Relaxed structures: P4/nmm ZrSiS(001) on Imma Zn2SnO4(100) [spinel (110)]

9 cells of ZrSiS(001) on 2 of Zn2SnO4(100), with [1-30] along [011]; the film is strained by +0.5% and −4.9% in the plane and +2.2% along its normal. The learned potential PET-MAD placed the film on the substrate, for up to three pairs of terminations. DFT then relaxed up to 6 Å on each side of the interface, with the rest of the substrate held and the rest of the film rigid, and the same atoms of each slab alone.

The interface (128 O, 36 S, 36 Si, 32 Sn, 64 Zn and 36 Zr atoms), relaxed in r2SCAN+rVV10:
332
Lattice="6.236 8.6596 0 -6.236 8.6596 0 0 0 56" pbc="T T F"
O -0.198 6.796 7.611
O -0.198 15.455 7.611
O 0.669 1.798 7.804
O 0.669 10.458 7.804
Sn -6.098 8.655 8.244
Sn 0.138 8.655 8.244
Zn 0.736 5.498 8.4
Zn 0.736 14.158 8.4
O -1.482 8.602 9.403
O 4.754 8.602 9.403
O 1.516 4.312 9.528
O -4.58 8.512 9.506
O 1.656 8.512 9.506
Zn -4.588 10.564 9.486
Zn 1.648 10.564 9.486
O 1.516 12.971 9.528
O -1.518 4.628 9.595
O -1.518 13.288 9.595
Zn -1.608 6.718 9.695
Zn 4.628 6.718 9.695
O -3.202 10.971 10.838
O 3.034 10.971 10.838
Sn -3.102 4.346 10.891
Zn -1.551 9.839 10.905
Zn 4.685 9.839 10.905
Sn -3.102 13.005 10.891
O 0.119 2.265 10.958
Sn -0.035 4.283 11.009
O -0.06 6.345 11.04
O -3.046 6.373 11.041
O 3.19 6.373 11.041
O 0.119 10.924 10.958
Sn -0.035 12.943 11.009
O -0.06 15.005 11.04
Zn -4.68 7.447 11.068
Zn 1.556 7.447 11.068
O 1.583 4.298 12.34
O 1.583 12.958 12.34
O -1.594 4.304 12.383
O -1.594 12.963 12.383
Zn 1.571 2.182 12.472
Zn -1.556 6.451 12.519
Zn 1.571 10.842 12.472
Zn -1.556 15.111 12.519
O -1.563 8.648 12.575
O 4.673 8.648 12.575
O -4.673 8.707 12.605
O 1.563 8.707 12.605
Sn 0 0 13.973
O 0.106 2.038 13.973
Zn -1.559 3.108 13.973
Zn 1.559 5.552 13.973
O -3.013 6.622 13.973
O -0.106 6.622 13.973
O 3.224 6.622 13.973
Sn -3.118 8.66 13.973
Sn 0 8.66 13.973
Sn 3.118 8.66 13.973
O -3.224 10.698 13.973
O 0.106 10.698 13.973
O 3.012 10.698 13.973
Zn -1.559 11.768 13.973
Zn 1.559 14.211 13.973
O -0.106 15.281 13.973
O -4.677 8.665 15.372
O -1.559 8.654 15.372
O 1.559 8.665 15.372
O 4.677 8.654 15.372
Zn 1.559 2.165 15.469
Zn -1.559 6.495 15.469
Zn 4.677 6.495 15.469
Zn 1.559 10.825 15.469
O -1.559 4.335 15.566
O 1.559 4.324 15.566
O -1.559 12.995 15.566
O 1.559 12.984 15.566
O 0.106 2.292 16.965
Sn -3.118 4.33 16.965
Sn 0 4.33 16.965
Sn 3.118 4.33 16.965
O -3.013 6.368 16.965
O -0.105 6.368 16.965
O 3.224 6.368 16.965
Zn -4.677 7.438 16.965
Zn 1.559 7.438 16.965
Zn -1.559 9.882 16.965
Zn 4.677 9.882 16.965
O -3.224 10.951 16.965
O 0.105 10.951 16.965
O 3.013 10.951 16.965
Sn 0 12.989 16.965
O -0.105 15.027 16.965
O -1.559 4.335 18.364
O 1.559 4.324 18.364
O -1.559 12.995 18.364
O 1.559 12.984 18.364
Zn 1.559 2.165 18.461
Zn -1.559 6.495 18.461
Zn 4.677 6.495 18.461
Zn 1.559 10.825 18.461
O -4.677 8.665 18.558
O -1.559 8.654 18.558
O 1.559 8.665 18.558
O 4.677 8.654 18.558
Sn 0 0 19.957
O 0.106 2.038 19.957
Zn -1.559 3.108 19.957
Zn 1.559 5.552 19.957
O -3.013 6.622 19.957
O -0.106 6.622 19.957
O 3.224 6.622 19.957
Sn -3.118 8.66 19.957
Sn 0 8.66 19.957
Sn 3.118 8.66 19.957
O -3.224 10.698 19.957
O 0.106 10.698 19.957
O 3.012 10.698 19.957
Zn -1.559 11.768 19.957
Zn 1.559 14.211 19.957
O -0.106 15.281 19.957
O -4.677 8.665 21.356
O -1.559 8.654 21.356
O 1.559 8.665 21.356
O 4.677 8.654 21.356
Zn 1.559 2.165 21.453
O -1.559 4.335 21.55
O 1.559 4.324 21.55
Zn -1.559 6.495 21.453
Zn 4.677 6.495 21.453
Zn 1.559 10.825 21.453
O -1.559 12.995 21.55
O 1.559 12.984 21.55
O 0.106 2.292 22.949
Sn -3.118 4.33 22.949
Sn 0 4.33 22.949
Sn 3.118 4.33 22.949
O -3.013 6.368 22.949
O -0.105 6.368 22.949
O 3.224 6.368 22.949
Zn -4.677 7.438 22.949
Zn 1.559 7.438 22.949
Zn -1.559 9.882 22.949
Zn 4.677 9.882 22.949
O -3.224 10.951 22.949
O 0.105 10.951 22.949
O 3.013 10.951 22.949
Sn 0 12.989 22.949
O -0.105 15.027 22.949
O -1.559 4.335 24.348
O 1.559 4.324 24.348
O -1.559 12.995 24.348
O 1.559 12.984 24.348
Zn 1.559 2.165 24.445
Zn -1.559 6.495 24.445
Zn 4.677 6.495 24.445
Zn 1.559 10.825 24.445
O -4.677 8.665 24.542
O -1.559 8.654 24.542
O 1.559 8.665 24.542
O 4.677 8.654 24.542
Sn 0 0 25.941
O 0.106 2.038 25.941
Zn -1.559 3.108 25.941
Zn 1.559 5.552 25.941
O -3.013 6.622 25.941
O -0.106 6.622 25.941
O 3.224 6.622 25.941
Sn -3.118 8.66 25.941
Sn 0 8.66 25.941
Sn 3.118 8.66 25.941
O -3.224 10.698 25.941
O 0.106 10.698 25.941
O 3.012 10.698 25.941
Zn -1.559 11.768 25.941
Zn 1.559 14.211 25.941
O -0.106 15.281 25.941
O -1.554 8.627 27.321
O 4.682 8.628 27.3
O -4.679 8.69 27.327
O 1.549 8.67 27.335
Zn 1.566 2.229 27.4
Zn 1.536 10.83 27.407
Zn -1.547 15.144 27.441
O 1.534 4.369 27.546
Zn -1.531 6.497 27.458
O 1.5 12.972 27.52
O -1.517 4.336 27.556
O -1.517 13.026 27.57
Zn 4.685 9.94 28.797
O -3.156 10.991 28.836
Sn 3.097 12.996 28.824
O 0.1 2.314 28.934
Sn 3.107 4.383 28.919
O -3.039 6.363 28.918
Zn -1.591 9.804 28.946
O 2.996 10.951 28.881
O 3.268 6.407 28.983
Zn 1.553 7.412 28.955
Zn -4.66 7.508 28.957
O 0.032 10.95 28.99
Sn 0.015 12.988 29.013
O -0.031 15.019 29.015
Sn 0.012 4.325 29.051
O -0.122 6.336 29.051
O 1.612 4.166 30.32
O 4.71 8.775 30.285
Zn 1.44 10.509 30.261
Zn -4.631 10.703 30.276
O 1.633 12.787 30.326
O -1.702 4.402 30.391
Zn 4.877 6.808 30.397
O -1.509 8.531 30.42
O -1.548 13.182 30.369
Zn -1.616 6.54 30.457
O 1.646 8.588 30.474
O -4.671 8.726 30.474
Sn -3.068 8.642 31.606
Sn 3.262 8.776 31.593
Zn 3.12 12.455 31.639
O -3.197 10.667 31.758
Zn -2.235 12.227 31.824
O 2.56 10.571 32.146
O -2.856 6.74 32.244
O 4.286 7.251 32.376
S -0.103 10.869 33.703
S 0.702 15.636 33.727
S 1.319 3.131 33.839
S -0.606 6.002 33.779
S 1.949 7.941 33.808
S 4.891 9.926 33.78
S 2.782 12.8 33.84
S -2.127 13.564 33.756
S -2.793 8.963 34.059
Zr 4.486 7.425 34.533
Zr -3.088 6.517 34.612
Zr 2.393 10.372 34.643
Zr -1.03 3.636 34.817
Zr 1.704 5.504 34.812
Zr -0.357 8.442 34.816
Zr -5.258 9.383 34.823
Zr 0.32 13.245 34.771
Zr -2.477 11.317 34.866
Si -2.103 5.064 36.934
Si 3.119 6.514 36.936
Si -4.184 7.934 36.941
Si 3.443 8.907 36.886
Si 1.367 11.798 36.918
Si 1.72 14.204 36.94
Si -0.715 14.682 36.908
Si -0.034 2.17 36.966
Si 2.748 4.102 36.972
Si 0.326 4.582 36.992
Si 0.68 6.989 36.955
Si -1.757 7.454 36.959
Si 5.842 8.412 36.953
Si 1.031 9.405 36.953
Si -1.399 9.871 36.973
Si -3.851 10.349 37.01
Si 3.772 11.308 36.952
Si -1.053 12.28 36.983
Zr 1.363 3.136 39.149
Zr -0.715 6.023 39.149
Zr 2.056 7.947 39.149
Zr -2.794 8.909 39.149
Zr 4.828 9.872 39.149
Zr -0.022 10.834 39.149
Zr 2.749 12.758 39.149
Zr -2.101 13.72 39.149
Zr 0.67 15.645 39.149
S -1.062 3.618 40.075
S 1.709 5.542 40.075
S -3.141 6.505 40.075
S 4.481 7.467 40.075
S -0.369 8.429 40.075
S -5.22 9.391 40.075
S 2.402 10.353 40.075
S -2.448 11.316 40.075
S 0.323 13.24 40.075
S 1.365 3.135 42.118
S -0.713 6.021 42.118
S 2.058 7.946 42.118
S -2.792 8.908 42.118
S 4.83 9.87 42.118
S -0.02 10.832 42.118
S 2.751 12.756 42.118
S -2.099 13.718 42.118
S 0.672 15.643 42.118
Zr -1.06 3.615 43.045
Zr 1.712 5.539 43.045
Zr -3.138 6.501 43.045
Zr 4.483 7.463 43.045
Zr -0.367 8.426 43.045
Zr -5.217 9.388 43.045
Zr 2.405 10.35 43.045
Zr -2.445 11.312 43.045
Zr 0.326 13.237 43.045
Si -0.018 2.174 45.21
Si 2.753 4.098 45.21
Si 0.328 4.578 45.235
Si -2.097 5.06 45.21
Si 3.099 6.503 45.235
Si 0.674 6.984 45.21
Si -1.751 7.465 45.235
Si -4.176 7.947 45.21
Si 5.871 8.427 45.235
Si 3.446 8.909 45.21
Si 1.021 9.389 45.235
Si -1.404 9.871 45.21
Si -3.829 10.351 45.235
Si 3.792 11.314 45.235
Si 1.367 11.795 45.21
Si -1.058 12.276 45.235
Si 1.714 14.2 45.235
Si -0.711 14.682 45.21
Zr 1.37 3.139 47.4
Zr -0.708 6.026 47.4
Zr 2.063 7.95 47.4
Zr -2.787 8.912 47.4
Zr 4.835 9.874 47.4
Zr -0.015 10.837 47.4
Zr 2.756 12.761 47.4
Zr -2.094 13.723 47.4
Zr 0.677 15.648 47.4
S -1.056 3.62 48.397
S 1.715 5.544 48.397
S -3.135 6.506 48.397
S 4.487 7.469 48.397
S -0.363 8.431 48.397
S -5.213 9.393 48.397
S 2.408 10.355 48.397
S -2.442 11.317 48.397
S 0.33 13.242 48.397

The strained slab of P4/nmm ZrSiS(001) alone (36 S, 36 Si and 36 Zr atoms), relaxed in r2SCAN+rVV10:
108
Lattice="6.236 8.6596 0 -6.236 8.6596 0 0 0 28" pbc="T T F"
S 1.368 3.154 6.66
S -0.71 6.041 6.66
S 2.061 7.965 6.66
S -2.789 8.927 6.66
S 4.833 9.889 6.66
S -0.018 10.851 6.66
S 2.754 12.776 6.66
S -2.096 13.738 6.66
S 0.675 15.662 6.66
Zr -1.057 3.635 7.677
Zr 1.715 5.559 7.677
Zr -3.135 6.522 7.677
Zr 4.486 7.484 7.677
Zr -0.364 8.446 7.677
Zr -5.214 9.408 7.677
Zr 2.408 10.37 7.677
Zr -2.442 11.333 7.677
Zr 0.329 13.257 7.677
Si -0.017 2.192 9.848
Si 2.754 4.116 9.848
Si -2.096 5.078 9.848
Si 0.676 7.003 9.848
Si -4.175 7.965 9.848
Si 3.447 8.927 9.848
Si -1.403 9.889 9.848
Si 1.368 11.813 9.848
Si -0.71 14.7 9.848
Si 0.329 4.597 9.874
Si 3.101 6.522 9.874
Si -1.749 7.484 9.874
Si 5.872 8.446 9.874
Si 1.022 9.408 9.874
Si -3.828 10.37 9.874
Si 3.794 11.332 9.874
Si -1.057 12.294 9.874
Si 1.715 14.219 9.874
Zr 1.369 3.154 12.056
Zr -0.71 6.04 12.056
Zr 2.062 7.965 12.056
Zr -2.789 8.927 12.056
Zr 4.833 9.889 12.056
Zr -0.017 10.851 12.056
Zr 2.754 12.775 12.056
Zr -2.096 13.738 12.056
Zr 0.676 15.662 12.056
S -1.057 3.635 12.982
S 1.714 5.56 12.982
S -3.136 6.522 12.982
S 4.486 7.484 12.982
S -0.364 8.446 12.982
S -5.215 9.408 12.982
S 2.407 10.37 12.982
S -2.443 11.333 12.982
S 0.329 13.257 12.982
S 1.371 3.152 15.025
S -0.708 6.038 15.025
S 2.063 7.963 15.025
S -2.787 8.925 15.025
S 4.835 9.887 15.025
S -0.015 10.849 15.025
S 2.756 12.774 15.025
S -2.094 13.736 15.025
S 0.678 15.66 15.025
Zr -1.054 3.632 15.952
Zr 1.717 5.556 15.952
Zr -3.133 6.519 15.952
Zr 4.489 7.481 15.952
Zr -0.362 8.443 15.952
Zr -5.212 9.405 15.952
Zr 2.41 10.367 15.952
Zr -2.44 11.329 15.952
Zr 0.331 13.254 15.952
Si -0.013 2.191 18.117
Si 2.758 4.115 18.117
Si 0.333 4.596 18.142
Si -2.092 5.077 18.117
Si 3.105 6.52 18.142
Si 0.68 7.002 18.117
Si -1.746 7.482 18.142
Si -4.171 7.964 18.117
Si 5.876 8.444 18.142
Si 3.451 8.926 18.117
Si 1.026 9.406 18.142
Si -1.399 9.888 18.117
Si -3.824 10.369 18.142
Si 3.798 11.331 18.142
Si 1.372 11.812 18.117
Si -1.053 12.293 18.142
Si 1.719 14.217 18.142
Si -0.706 14.699 18.117
Zr 1.375 3.156 20.308
Zr -0.703 6.043 20.308
Zr 2.068 7.967 20.308
Zr -2.782 8.929 20.308
Zr 4.84 9.892 20.308
Zr -0.01 10.854 20.308
Zr 2.761 12.778 20.308
Zr -2.089 13.74 20.308
Zr 0.683 15.665 20.308
S -1.051 3.637 21.304
S 1.721 5.561 21.304
S -3.13 6.524 21.304
S 4.492 7.486 21.304
S -0.358 8.448 21.304
S -5.208 9.41 21.304
S 2.413 10.372 21.304
S -2.437 11.335 21.304
S 0.335 13.259 21.304

The interface (128 O, 36 S, 36 Si, 32 Sn, 64 Zn and 36 Zr atoms), relaxed in r2SCAN+rVV10:
332
Lattice="6.236 8.6596 0 -6.236 8.6596 0 0 0 53.76" pbc="T T F"
O -1.558 8.449 6.603
O 4.678 8.449 6.603
O -4.677 8.485 6.646
O 1.559 8.485 6.646
Zn -1.557 6.546 6.807
Zn 4.679 6.546 6.807
Sn 0.044 0.073 7.881
Sn -3.16 8.733 7.879
Sn 0.044 8.733 7.881
Sn 3.076 8.733 7.879
O -3.004 6.504 8.025
O -0.112 6.5 8.026
O 3.232 6.504 8.025
O -0.112 15.16 8.026
O 0.079 2.069 8.113
O -3.196 10.73 8.112
O 0.079 10.729 8.113
O 3.04 10.73 8.112
Zn 1.561 5.753 8.394
Zn 1.561 14.412 8.394
Zn -1.557 2.835 8.472
Zn -1.557 11.495 8.472
O -4.676 8.603 9.4
O -1.558 8.624 9.356
O 1.56 8.603 9.4
O 4.678 8.624 9.356
Zn -4.675 10.802 9.466
Zn 1.561 10.802 9.466
Zn -1.56 6.604 9.629
Zn 4.676 6.604 9.629
O 1.56 4.321 9.684
O -1.559 4.372 9.684
O -1.559 13.031 9.684
O 1.56 12.981 9.684
Zn -4.677 7.493 11.031
Zn 1.559 7.493 11.031
Zn -1.56 9.83 10.996
Zn 4.676 9.83 10.996
O 0.1 2.283 11.058
Sn -0.002 4.318 11.076
O -3.027 6.367 11.06
O -0.093 6.367 11.059
O 3.209 6.367 11.06
O -3.221 10.943 11.059
O 0.1 10.943 11.058
O 3.015 10.943 11.059
Sn -3.116 12.978 11.077
Sn -0.002 12.977 11.076
Sn 3.12 12.978 11.077
O -0.093 15.026 11.059
O -1.559 4.335 12.459
O 1.559 4.324 12.459
O -1.559 12.995 12.459
O 1.559 12.984 12.459
Zn 1.559 2.165 12.556
Zn -1.559 6.495 12.556
Zn 4.677 6.495 12.556
Zn 1.559 10.825 12.556
O -4.677 8.665 12.653
O -1.559 8.654 12.653
O 1.559 8.665 12.653
O 4.677 8.654 12.653
Sn 0 0 14.052
O 0.106 2.038 14.052
Zn -1.559 3.108 14.052
Zn 1.559 5.552 14.052
O -3.013 6.622 14.052
O -0.106 6.622 14.052
O 3.224 6.622 14.052
Sn -3.118 8.66 14.052
Sn 0 8.66 14.052
Sn 3.118 8.66 14.052
O -3.224 10.698 14.052
O 0.106 10.698 14.052
O 3.012 10.698 14.052
Zn -1.559 11.768 14.052
Zn 1.559 14.211 14.052
O -0.106 15.281 14.052
Zn 1.559 2.165 15.548
Zn -1.559 6.495 15.548
Zn 4.677 6.495 15.548
O -4.677 8.665 15.451
O -1.559 8.654 15.451
O 1.559 8.665 15.451
O 4.677 8.654 15.451
Zn 1.559 10.825 15.548
O -1.559 4.335 15.645
O 1.559 4.324 15.645
O -1.559 12.995 15.645
O 1.559 12.984 15.645
O 0.106 2.292 17.044
Sn -3.118 4.33 17.044
Sn 0 4.33 17.044
Sn 3.118 4.33 17.044
O -3.013 6.368 17.044
O -0.105 6.368 17.044
O 3.224 6.368 17.044
Zn -4.677 7.438 17.044
Zn 1.559 7.438 17.044
Zn -1.559 9.882 17.044
Zn 4.677 9.882 17.044
O -3.224 10.951 17.044
O 0.105 10.951 17.044
O 3.013 10.951 17.044
Sn 0 12.989 17.044
O -0.105 15.027 17.044
O -1.559 4.335 18.443
O 1.559 4.324 18.443
O -1.559 12.995 18.443
O 1.559 12.984 18.443
Zn 1.559 2.165 18.54
Zn -1.559 6.495 18.54
Zn 4.677 6.495 18.54
Zn 1.559 10.825 18.54
O -4.677 8.665 18.637
O -1.559 8.654 18.637
O 1.559 8.665 18.637
O 4.677 8.654 18.637
Sn 0 0 20.036
O 0.106 2.038 20.036
Zn -1.559 3.108 20.036
Zn 1.559 5.552 20.036
O -3.013 6.622 20.036
O -0.106 6.622 20.036
O 3.224 6.622 20.036
Sn -3.118 8.66 20.036
Sn 0 8.66 20.036
Sn 3.118 8.66 20.036
O -3.224 10.698 20.036
O 0.106 10.698 20.036
O 3.012 10.698 20.036
Zn -1.559 11.768 20.036
Zn 1.559 14.211 20.036
O -0.106 15.281 20.036
O -4.677 8.665 21.435
O -1.559 8.654 21.435
O 1.559 8.665 21.435
O 4.677 8.654 21.435
Zn 1.559 2.165 21.532
Zn -1.559 6.495 21.532
Zn 4.677 6.495 21.532
Zn 1.559 10.825 21.532
O -1.559 4.335 21.629
O 1.559 4.324 21.629
O -1.559 12.995 21.629
O 1.559 12.984 21.629
O 0.106 2.292 23.028
Sn -3.118 4.33 23.028
Sn 0 4.33 23.028
Sn 3.118 4.33 23.028
O -3.013 6.368 23.028
O -0.105 6.368 23.028
O 3.224 6.368 23.028
Zn -4.677 7.438 23.028
Zn 1.559 7.438 23.028
Zn -1.559 9.882 23.028
Zn 4.677 9.882 23.028
O -3.224 10.951 23.028
O 0.105 10.951 23.028
O 3.013 10.951 23.028
Sn 0 12.989 23.028
O -0.105 15.027 23.028
O -1.559 4.335 24.428
O 1.559 4.324 24.428
O -1.559 12.995 24.428
O 1.559 12.984 24.428
Zn 1.559 2.165 24.524
Zn -1.559 6.495 24.524
Zn 4.677 6.495 24.524
Zn 1.559 10.825 24.524
O -4.677 8.665 24.621
O -1.559 8.654 24.621
O 1.559 8.665 24.621
O 4.677 8.654 24.621
O 0.087 2.04 26.03
Zn 1.552 5.529 26.034
O -3.02 6.615 26.041
O -0.113 6.622 26.03
O 3.22 6.632 26.009
Sn -3.122 8.649 26.002
Sn -0.002 8.649 26
Sn 3.121 8.658 26.003
Sn 6.236 8.657 25.998
O -3.218 10.688 26.006
O 0.096 10.687 26.008
O 3.028 10.7 26.029
Zn -1.558 11.79 26
O -0.093 15.284 26.037
Zn -1.562 3.173 26.053
Zn 1.563 14.152 26.074
O -4.686 8.691 27.395
O -1.568 8.653 27.396
O 1.561 8.708 27.386
O 4.687 8.685 27.408
Zn 1.527 2.254 27.467
Zn 1.57 10.897 27.472
O 1.516 4.313 27.633
O -1.536 12.947 27.586
Zn -1.52 15.177 27.618
O -1.576 4.239 27.717
Zn -1.593 6.501 27.657
O 1.574 12.937 27.704
Zn -4.692 7.155 28.588
Zn 1.558 7.173 28.578
Zn -1.583 10.138 28.644
Zn 4.702 10.124 28.72
O 3.206 6.405 28.908
Sn 3.135 4.402 29.009
O -3.079 6.346 29.001
O -0.083 6.42 28.975
O 0.125 10.837 28.993
O -3.279 10.875 28.959
O -0.071 15.001 29.004
O 0.137 2.25 29.141
O 2.991 10.836 29.121
Sn -0.032 12.993 29.12
Sn -3.114 4.343 29.213
Sn -0.032 4.421 29.172
O -1.617 12.763 30.279
O 1.624 4.231 30.375
Zn 1.497 10.674 30.385
Zn -4.594 10.879 30.393
O -1.56 4.312 30.456
O 1.5 12.681 30.493
S 2.968 6.972 32.55
S -1.873 7.949 32.539
S 5.755 8.899 32.542
S 0.937 9.846 32.477
S -3.982 10.766 32.591
S 1.585 14.716 32.607
S 0.183 5.052 32.697
S 3.658 11.721 32.678
S -1.173 12.734 32.764
Zr -0.178 2.639 33.617
Zr 2.616 4.588 33.57
Zr -2.225 5.524 33.558
Zr 0.547 7.422 33.584
Zr -4.302 8.384 33.614
Zr 3.347 9.353 33.612
Zr -1.519 10.33 33.61
Zr 1.248 12.295 33.558
Zr -0.838 15.145 33.591
Si 1.245 3.598 35.787
Si -1.19 4.082 35.771
Si 1.586 6.006 35.766
Si -0.845 6.489 35.783
Si -3.262 6.966 35.765
Si 4.357 7.926 35.766
Si 1.931 8.409 35.782
Si -0.486 8.89 35.751
Si -2.914 9.371 35.79
Si -5.343 9.851 35.767
Si 4.703 10.329 35.805
Si 2.278 10.814 35.759
Si -0.134 11.294 35.783
Si -2.575 11.775 35.758
Si 2.624 13.221 35.78
Si 0.202 13.701 35.769
Si -2.232 14.184 35.788
Si 0.544 16.107 35.797
Zr 0.201 5.041 37.972
Zr 2.972 6.966 37.972
Zr -1.878 7.928 37.972
Zr 5.744 8.89 37.972
Zr 0.893 9.852 37.972
Zr -3.957 10.814 37.972
Zr 3.665 11.777 37.972
Zr -1.185 12.739 37.972
Zr 1.586 14.663 37.972
S -0.146 2.636 38.898
S 2.625 4.561 38.898
S -2.225 5.523 38.898
S 0.546 7.447 38.898
S -4.304 8.409 38.898
S 3.318 9.372 38.898
S -1.532 10.334 38.898
S 1.239 12.258 38.898
S -0.839 15.145 38.898
S 0.203 5.039 40.941
S 2.974 6.964 40.941
S -1.876 7.926 40.941
S 5.746 8.888 40.941
S 0.896 9.85 40.941
S -3.955 10.812 40.941
S 3.667 11.775 40.941
S -1.183 12.737 40.941
S 1.588 14.661 40.941
Zr -0.144 2.633 41.868
Zr 2.628 4.557 41.868
Zr -2.223 5.52 41.868
Zr 0.549 7.444 41.868
Zr -4.301 8.406 41.868
Zr 3.321 9.368 41.868
Zr -1.53 10.331 41.868
Zr 1.242 12.255 41.868
Zr -0.837 15.141 41.868
Si -1.181 4.078 44.032
Si 1.59 6.003 44.032
Si -3.26 6.965 44.032
Si 4.362 7.927 44.032
Si -0.488 8.889 44.032
Si -5.338 9.851 44.032
Si 2.283 10.814 44.032
Si -2.567 11.776 44.032
Si 0.205 13.7 44.032
Si 1.244 3.597 44.058
Si -0.835 6.483 44.058
Si 1.937 8.408 44.058
Si -2.913 9.37 44.058
Si 4.708 10.332 44.058
Si -0.142 11.294 44.058
Si 2.63 13.218 44.058
Si -2.221 14.181 44.058
Si 0.551 16.105 44.058
Zr 0.208 5.044 46.223
Zr 2.979 6.968 46.223
Zr -1.871 7.931 46.223
Zr 5.75 8.893 46.223
Zr 0.9 9.855 46.223
Zr -3.95 10.817 46.223
Zr 3.672 11.779 46.223
Zr -1.178 12.741 46.223
Zr 1.593 14.666 46.223
S -0.14 2.638 47.219
S 2.631 4.562 47.219
S -2.219 5.525 47.219
S 0.553 7.449 47.219
S -4.298 8.411 47.219
S 3.324 9.373 47.219
S -1.526 10.336 47.219
S 1.246 12.26 47.219
S -0.833 15.146 47.219
